Relaxed surfaces of BaLaLiIrO6 (F-43m)

Miller indices refer to the conventional cell with roughly a = 8.0 Å. A slab's termination, or an adsorbate's site, needn't be the most stable one. Unless it was free, the lattice is the bulk crystal's, which may come from another functional.

A (111) slab (6 Ba, 6 Ir, 6 La, 6 Li and 36 O atoms), relaxed in r2SCAN with the first 20 atoms held:
60
Lattice="5.6098 0 0 0 9.6933 0 0 0 28.381" pbc="T T F"
O 2.805 0.035 12.508
O 1.448 2.385 12.512
O 4.162 2.385 12.512
Ba 2.805 4.835 12.475
O 0 4.881 12.508
O 1.357 7.232 12.512
O 4.253 7.232 12.512
Ba 0 9.682 12.475
Ir 2.805 1.6 13.619
Ir 0 6.447 13.619
O 1.448 0.815 14.725
O 4.162 0.815 14.725
O 2.805 3.165 14.729
O 1.357 5.662 14.725
O 4.253 5.662 14.725
O 0 8.012 14.729
La 0 3.212 14.762
La 2.805 8.059 14.762
Li 2.805 4.824 15.906
Li 0 9.67 15.906
Ba 0 3.184 7.817
Ba 2.805 8.03 7.817
O 1.378 0.726 7.957
O 4.232 0.726 7.957
O 1.427 5.573 7.957
O 4.183 5.573 7.957
O 2.805 3.15 8.147
O 0 7.997 8.147
Ir 2.805 4.837 8.992
Ir 0 9.683 8.992
La 2.805 1.488 10.034
O 0 1.632 10.043
La 0 6.334 10.034
O 2.805 6.478 10.043
O 1.413 4.168 10.16
O 4.196 4.168 10.16
O 1.392 9.015 10.16
O 4.218 9.015 10.16
Li 0 3.217 11.271
Li 2.805 8.063 11.271
Ba 2.805 1.647 16.982
O 0 1.803 17.037
Ba 0 6.494 16.982
O 2.805 6.649 17.037
O 1.382 4.116 17.306
O 4.227 4.116 17.306
O 1.422 8.963 17.306
O 4.187 8.963 17.306
Ir 0 3.196 18.389
Ir 2.805 8.042 18.389
La 0 0.08 19.011
La 2.805 4.927 19.011
O 1.34 2.173 19.358
O 4.27 2.173 19.358
O 1.465 7.019 19.358
O 4.145 7.019 19.358
O 0 4.586 19.659
O 2.805 9.432 19.659
Li 2.805 1.499 20.124
Li 0 6.345 20.124

A (110) slab (4 Ba, 4 Ir, 4 La, 4 Li and 24 O atoms), relaxed in r2SCAN with the first 16 atoms held:
40
Lattice="5.6098 0 0 0 7.9051 0 0 0 26.9284" pbc="T T F"
Ir 0 0 12.062
O 0 1.919 12.062
La 2.805 1.976 12.062
Li 0 3.953 12.062
Ba 2.805 5.929 12.062
O 0 5.986 12.062
O 1.357 0 13.419
O 4.253 0 13.419
O 1.448 3.953 13.51
O 4.162 3.953 13.51
Li 2.805 0 14.867
Ba 0 1.976 14.867
O 2.805 2.033 14.867
Ir 2.805 3.953 14.867
La 0 5.929 14.867
O 2.805 5.872 14.867
O 1.346 4.054 8.049
O 4.264 4.054 8.049
Ba 0 1.993 9.211
Ir 2.805 3.96 9.191
O 2.805 5.902 9.312
O 2.805 2.024 9.371
La 0 5.533 9.518
Li 2.805 7.841 9.552
O 1.332 0.015 10.674
O 4.277 0.015 10.674
O 1.429 3.927 10.653
O 4.181 3.927 10.653
O 1.472 3.968 16.254
O 4.137 3.968 16.254
O 1.376 7.879 16.276
O 4.234 7.879 16.276
La 2.805 1.58 17.411
Li 0 3.887 17.376
O 0 1.949 17.616
O 0 5.976 17.559
Ir 0 0.007 17.737
Ba 2.805 5.945 17.717
O 1.459 0.102 18.879
O 4.151 0.102 18.879

A (111) slab (6 Ba, 6 Ir, 6 La, 6 Li and 36 O atoms, net moment 0.2 μB), relaxed in r2SCAN with the first 22 atoms held:
60
Lattice="5.6098 0 0 0 9.6933 0 0 0 29.5247" pbc="T T F"
Li 0 3.223 12.475
Li 2.805 8.07 12.475
Ba 2.805 4.835 13.619
Ba 0 9.682 13.619
O 2.805 0.035 13.652
O 1.448 2.385 13.656
O 4.162 2.385 13.656
O 0 4.881 13.652
O 1.357 7.232 13.656
O 4.253 7.232 13.656
Ir 2.805 1.6 14.762
Ir 0 6.447 14.762
O 1.448 0.815 15.869
O 4.162 0.815 15.869
La 0 3.212 15.906
O 2.805 3.165 15.873
O 1.357 5.662 15.869
O 4.253 5.662 15.869
O 0 8.012 15.873
La 2.805 8.059 15.906
Li 2.805 4.824 17.05
Li 0 9.67 17.05
Li 0 6.578 8.339
O 0 8.304 8.85
Ba 0 3.224 9.012
O 2.805 3.424 8.959
Ba 2.805 8.231 9.044
O 1.383 5.797 9.182
O 4.226 5.797 9.182
O 1.426 0.921 9.3
O 4.184 0.921 9.3
Ir 2.805 4.894 10.115
Ir 0 0.014 10.155
La 2.805 1.785 11.199
O 1.467 3.97 11.193
O 4.142 3.97 11.193
O 1.306 8.712 11.211
O 4.304 8.712 11.211
La 0 6.543 11.348
O 0 1.478 11.397
O 2.805 6.354 11.361
Ba 2.805 1.543 18.145
Ba 0 6.363 18.162
O 1.452 8.75 18.235
O 4.158 8.75 18.235
O 1.355 3.881 18.277
O 4.255 3.881 18.277
O 2.805 6.365 18.393
O 0 1.495 18.53
Ir 0 3.199 19.532
Ir 2.805 8.004 19.465
La 0 9.398 20.113
La 2.805 4.705 20.153
O 0 4.838 20.411
O 2.805 9.666 20.444
O 1.407 7.346 20.514
O 4.203 7.346 20.514
O 1.429 2.585 20.646
O 4.181 2.585 20.646
Li 2.805 1.583 21.258

A (221) slab (8 Ba, 8 Ir, 8 La, 8 Li and 48 O atoms), relaxed in r2SCAN with the first 36 atoms held:
80
Lattice="5.6098 0 0 0 16.776 0 0 0 27.6954" pbc="T T F"
O 1.357 6.996 11.822
O 4.253 6.996 11.822
Ir 2.805 2.787 11.865
Li 0 11.175 11.865
O 1.357 15.354 11.908
O 4.253 15.354 11.908
La 0 4.65 12.526
O 2.805 4.596 12.507
Ba 2.805 13.038 12.526
O 0 13.091 12.545
O 1.448 2.333 13.144
O 4.162 2.333 13.144
Li 2.805 6.512 13.187
O 1.448 10.691 13.23
O 4.162 10.691 13.23
Ir 0 14.9 13.187
Ba 0 8.375 13.848
O 0 16.709 13.829
La 2.805 16.763 13.848
O 2.805 8.428 13.867
Li 0 1.849 14.509
Ir 2.805 10.237 14.509
O 1.357 14.446 14.466
O 4.253 14.446 14.466
O 1.357 6.028 14.552
O 4.253 6.028 14.552
Ba 2.805 3.712 15.169
O 0 3.765 15.188
O 2.805 12.046 15.15
La 0 12.1 15.169
Ir 0 5.574 15.83
O 1.448 9.783 15.787
O 4.162 9.783 15.787
Li 2.805 13.962 15.83
O 1.448 1.365 15.873
O 4.162 1.365 15.873
O 1.342 12.672 8.1
O 4.268 12.672 8.1
Li 2.805 8.542 8.33
Ba 0 10.266 8.552
O 2.805 10.341 8.615
Ir 2.805 12.211 9.142
O 1.409 7.963 9.307
O 4.201 7.963 9.307
Ba 2.805 5.517 9.914
O 2.805 13.983 9.916
O 0 5.635 10.013
La 0 13.541 9.988
Ir 0 7.435 10.521
O 1.433 11.663 10.508
O 4.177 11.663 10.508
O 1.407 3.29 10.708
O 4.202 3.29 10.708
Li 2.805 15.719 10.814
Ba 0 1.062 11.221
O 0 9.275 11.16
La 2.805 9.343 11.167
O 2.805 0.886 11.388
La 2.805 7.131 16.138
O 0 7.421 16.445
Ba 0 15.787 16.444
O 2.805 15.89 16.719
Li 0 9.341 16.843
O 1.382 5.174 17.043
O 4.228 5.174 17.043
O 1.373 13.414 17.148
O 4.237 13.414 17.148
Ir 2.805 1.005 17.265
La 0 2.663 17.444
O 2.805 2.806 17.729
Ba 2.805 11.144 17.839
O 0 11.189 17.766
O 1.372 0.691 18.483
O 4.237 0.691 18.483
Ir 0 12.964 18.531
La 2.805 14.561 18.792
O 0 14.859 19.034
Li 0 16.641 19.368
O 1.455 12.696 19.655
O 4.155 12.696 19.655

A (311) slab (10 Ba, 10 Ir, 10 La, 10 Li and 60 O atoms), relaxed in r2SCAN with the first 32 atoms held:
100
Lattice="9.6933 0 0 -3.2003 10.7326 0 0 0 27.739" pbc="T T F"
Li 3.223 0.982 12.067
Li 1.623 6.348 12.067
O -0.785 2.698 12.607
O -2.385 8.064 12.607
La 9.682 0.007 12.665
O 4.061 2.746 12.685
O 3.281 5.345 12.682
La 8.082 5.373 12.665
O 2.461 8.112 12.685
O 1.681 10.712 12.682
Ir 4.847 4.398 13.263
Ir 3.247 9.765 13.263
O 7.232 0.685 13.841
O 6.412 3.451 13.844
O 5.632 6.051 13.841
O 4.812 8.818 13.844
O 2.385 0.732 13.919
Ba 1.612 3.423 13.861
O 0.785 6.098 13.919
Ba 0.012 8.789 13.861
Li 8.07 2.448 14.459
Li 6.47 7.814 14.459
O 4.061 4.164 14.998
O 2.461 9.53 14.998
O 0.035 1.445 15.074
La 4.835 1.473 15.057
O -0.785 4.212 15.076
O -1.565 6.811 15.074
La 3.235 6.839 15.057
O -2.385 9.578 15.076
Ir 1.6 0.498 15.654
Ir 0 5.864 15.654
O 5.006 1.055 6.8
O 3.406 6.421 6.8
Ir 4.827 1.496 8.424
O 3.252 2.553 8.353
Ir 3.227 6.862 8.424
O 1.652 7.919 8.354
Ba 1.35 0.606 8.957
Ba -0.251 5.973 8.957
O 6.216 0.482 9.234
O 5.517 3 9.195
O 0.758 3.407 9.174
O 4.615 5.848 9.234
O 3.917 8.366 9.195
O -0.842 8.773 9.174
O 3.826 0.582 9.699
O 2.226 5.949 9.699
Li 6.358 4.951 9.837
Li 4.758 10.318 9.837
La 3.206 3.858 10.307
La 1.606 9.225 10.307
O 9.008 1.271 10.419
O 8.066 4.005 10.421
O 7.408 6.637 10.419
O 6.466 9.371 10.421
Ir -0.03 3.044 10.841
Ir -1.63 8.41 10.841
O 1.66 2.175 11.348
O 0.06 7.541 11.348
Ba 6.564 1.971 11.458
O 5.637 4.624 11.55
O 0.618 4.725 11.549
Ba 4.964 7.337 11.458
O 4.036 9.99 11.55
O -0.983 10.091 11.549
Ba 6.425 4.895 16.177
O 1.682 5.092 16.212
Ba 4.825 10.261 16.177
O 0.082 10.459 16.212
O 2.163 2.223 16.362
O 7.265 2.32 16.391
O 0.563 7.59 16.362
O 5.665 7.686 16.391
Li 3.177 3.898 16.765
Li 1.577 9.264 16.765
La -0.132 2.928 17.163
La -1.733 8.294 17.163
O 4.79 2.724 17.386
O 3.19 8.09 17.385
O 0.905 0.016 17.494
O 5.84 0.265 17.463
O -0.695 5.383 17.494
O 4.24 5.632 17.463
Ir 6.464 2.023 18.147
Ir 4.864 7.389 18.147
Ba 3.182 1.004 18.6
O 8.285 1.465 18.637
Ba 1.581 6.37 18.6
O 6.684 6.831 18.637
Li 9.341 0.008 18.849
O 6.842 3.817 18.778
Li 7.741 5.374 18.849
O 5.242 9.183 18.778
O 2.553 3.71 19.096
O 0.952 9.076 19.096
La 4.547 4.38 19.431
La 2.947 9.746 19.431
O 5.582 1.539 19.779
O 3.982 6.905 19.779
